Relaxed structures from a DFT study of these cases:
- an inhibitor layer of aniline (bound by aniline → C6H6N* + ½ H2) on bare TiN(100)
- a full inhibitor layer of aniline (bound by aniline → C6H6N* + ½ H2) on bare TiN(100)

They can include metastable forms and reference structures, such as a clean host or a free molecule. Learned potentials proposed many of the starting structures, and made any amorphous part.

A slab (C42H42N87Ti80), relaxed in r2SCAN+rVV10 with the first 80 atoms held:
251
Lattice="13.3585 0 0 0 13.3585 0 0 0 25" pbc="T T F"
N 0 0 6
N 6.679 0 6
Ti 4.676 0.668 6
Ti 11.355 0.668 6
N 2.672 1.336 6
N 9.351 1.336 6
Ti 0.668 2.004 6
Ti 7.347 2.004 6
N 5.343 2.672 6
N 12.023 2.672 6
Ti 3.34 3.34 6
Ti 10.019 3.34 6
N 1.336 4.008 6
N 8.015 4.008 6
Ti 6.011 4.676 6
Ti 12.691 4.676 6
N 4.008 5.343 6
N 10.687 5.343 6
Ti 2.004 6.011 6
Ti 8.683 6.011 6
N 0 6.679 6
N 6.679 6.679 6
Ti 4.676 7.347 6
Ti 11.355 7.347 6
N 2.672 8.015 6
N 9.351 8.015 6
Ti 0.668 8.683 6
Ti 7.347 8.683 6
N 5.343 9.351 6
N 12.023 9.351 6
Ti 3.34 10.019 6
Ti 10.019 10.019 6
N 1.336 10.687 6
N 8.015 10.687 6
Ti 6.011 11.355 6
Ti 12.691 11.355 6
N 4.008 12.023 6
N 10.687 12.023 6
Ti 2.004 12.691 6
Ti 8.683 12.691 6
Ti 0 0 8.112
Ti 6.679 0 8.112
N 4.676 0.668 8.112
N 11.355 0.668 8.112
Ti 2.672 1.336 8.112
Ti 9.351 1.336 8.112
N 0.668 2.004 8.112
N 7.347 2.004 8.112
Ti 5.343 2.672 8.112
Ti 12.023 2.672 8.112
N 3.34 3.34 8.112
N 10.019 3.34 8.112
Ti 1.336 4.008 8.112
Ti 8.015 4.008 8.112
N 6.011 4.676 8.112
N 12.691 4.676 8.112
Ti 4.008 5.343 8.112
Ti 10.687 5.343 8.112
N 2.004 6.011 8.112
N 8.683 6.011 8.112
Ti 0 6.679 8.112
Ti 6.679 6.679 8.112
N 4.676 7.347 8.112
N 11.355 7.347 8.112
Ti 2.672 8.015 8.112
Ti 9.351 8.015 8.112
N 0.668 8.683 8.112
N 7.347 8.683 8.112
Ti 5.343 9.351 8.112
Ti 12.023 9.351 8.112
N 3.34 10.019 8.112
N 10.019 10.019 8.112
Ti 1.336 10.687 8.112
Ti 8.015 10.687 8.112
N 6.011 11.355 8.112
N 12.691 11.355 8.112
Ti 4.008 12.023 8.112
Ti 10.687 12.023 8.112
N 2.004 12.691 8.112
N 8.683 12.691 8.112
N 13.354 0.007 10.241
Ti 4.685 0.656 10.227
Ti 11.341 0.667 10.236
N 2.677 1.332 10.245
N 9.351 1.331 10.241
Ti 0.687 2.027 10.212
Ti 7.362 1.989 10.236
N 5.343 2.677 10.241
N 12.019 2.679 10.238
Ti 3.316 3.346 10.226
Ti 9.987 3.355 10.223
Ti 6.056 4.692 10.229
Ti 12.725 4.69 10.219
N 4.01 5.345 10.245
N 10.688 5.344 10.243
Ti 1.968 6.011 10.227
Ti 8.647 6.007 10.225
Ti 4.703 7.337 10.227
Ti 11.384 7.333 10.223
N 2.681 8.009 10.247
N 9.359 8.01 10.242
Ti 0.675 8.675 10.224
Ti 7.349 8.678 10.236
N 5.338 9.359 10.243
N 12.015 9.352 10.237
Ti 3.307 10.031 10.235
Ti 9.982 10.037 10.221
Ti 12.728 11.338 10.217
Ti 6.054 11.365 10.234
N 4.014 12.02 10.25
N 10.687 12.023 10.245
Ti 1.993 12.683 10.224
Ti 8.645 12.688 10.223
N 6.672 0.004 10.261
N 1.339 4.013 10.254
N 8.016 4.001 10.259
N 0.001 6.684 10.256
N 6.681 6.686 10.263
N 1.337 10.682 10.253
N 8.015 10.682 10.255
Ti 5.352 2.66 12.219
Ti 12.042 2.664 12.218
Ti 10.697 5.338 12.244
Ti 4.012 5.351 12.236
Ti 9.35 8.023 12.225
Ti 5.359 9.344 12.227
Ti 12.035 9.357 12.224
Ti 10.69 12.03 12.229
Ti 13.353 13.35 12.233
N 4.642 0.671 12.325
Ti 9.349 1.33 12.274
Ti 2.645 1.355 12.279
N 0.655 1.999 12.288
N 7.341 1.987 12.312
N 3.364 3.344 12.338
N 10.041 3.348 12.309
N 6.017 4.675 12.34
N 12.675 4.678 12.324
N 8.705 6.015 12.336
N 4.662 7.352 12.345
N 11.342 7.362 12.332
Ti 2.664 8.02 12.251
N 0.669 8.672 12.302
N 7.357 8.682 12.342
N 10.036 10.019 12.341
N 6.007 11.354 12.34
Ti 3.986 12.029 12.25
N 2 12.694 12.333
N 8.69 12.698 12.326
N 11.363 0.67 12.385
N 2.019 6.019 12.351
N 3.35 10.025 12.353
N 12.676 11.365 12.351
Ti 1.371 4.028 12.484
Ti 8.039 4.001 12.497
Ti 6.665 6.667 12.526
Ti 13.325 6.688 12.517
Ti 1.338 10.681 12.497
Ti 6.65 13.344 12.516
Ti 8.054 10.684 12.554
H 10.076 2.073 14.16
H 4.84 4.801 14.411
H 10.635 6.146 14.359
H 3.205 8.866 14.382
N 6.46 0.122 14.495
H 3.06 1.865 14.533
N 1.277 3.84 14.463
N 8.031 3.784 14.481
N 13.279 6.689 14.502
N 6.678 6.766 14.522
N 1.127 10.547 14.471
N 8.082 10.782 14.508
H 9.972 8.867 14.669
H 6.931 0.971 14.801
H 0.645 4.539 14.844
H 5.354 11.057 14.778
H 0.412 11.177 14.821
H 7.569 11.633 14.756
C 2.074 1.608 14.935
H 7.4 4.432 14.946
H 0.801 7.009 14.904
H 7.342 7.458 14.865
C 9.39 1.824 14.966
C 1.118 2.637 15.093
C 8.413 2.785 15.328
C 11.139 5.786 15.255
C 2.572 8.761 15.262
H 2.605 12.928 15.335
C 5.054 5.174 15.408
C 1.499 9.661 15.44
H 10.446 0.033 15.468
C 1.858 0.341 15.467
C 12.489 6.129 15.473
C 5.031 11.783 15.517
C 5.545 13.095 15.456
C 6.035 6.175 15.58
C 9.506 9.136 15.616
C 8.525 10.148 15.643
C 9.691 0.744 15.789
C 13.325 2.35 15.855
H 12.585 3.13 16.005
H 9.323 5.028 16.063
H 3.833 7.269 16.13
C 0.704 0.07 16.192
H 3.626 3.859 16.301
C 10.367 5.217 16.259
C 2.984 7.919 16.289
C 13.132 1.091 16.396
H 5.471 1.665 16.408
C 5.138 0.635 16.464
C 4.392 4.605 16.488
C 7.854 2.656 16.619
C 4.259 11.373 16.601
H 0.567 12.456 16.648
H 10.746 7.807 16.744
C 0.83 9.619 16.684
H 3.931 10.344 16.656
C 13.014 5.853 16.756
C 9.966 8.555 16.792
H 13.325 10.26 16.834
C 6.338 6.547 16.91
C 8.012 10.519 16.905
H 7.253 11.291 16.949
C 9.067 0.595 17.018
H 12.24 0.903 16.985
H 7.139 3.404 16.953
H 0.693 6.101 16.951
H 7.094 7.31 17.08
C 8.174 1.585 17.434
C 4.353 0.221 17.525
C 10.908 4.939 17.507
C 2.345 7.935 17.522
C 3.926 12.257 17.617
H 9.285 13.102 17.65
C 12.241 5.272 17.745
C 1.256 8.788 17.703
C 4.697 4.996 17.786
C 5.68 5.968 17.981
C 9.443 8.929 18.024
C 8.457 9.914 18.067
H 4.063 0.942 18.282
H 10.298 4.487 18.279
H 2.685 7.287 18.319
H 7.7 1.504 18.406
H 3.324 11.925 18.454
H 4.178 4.557 18.629
H 0.719 8.792 18.646
H 12.689 5.069 18.712
H 9.803 8.463 18.933
H 5.931 6.288 18.987
H 8.03 10.218 19.016
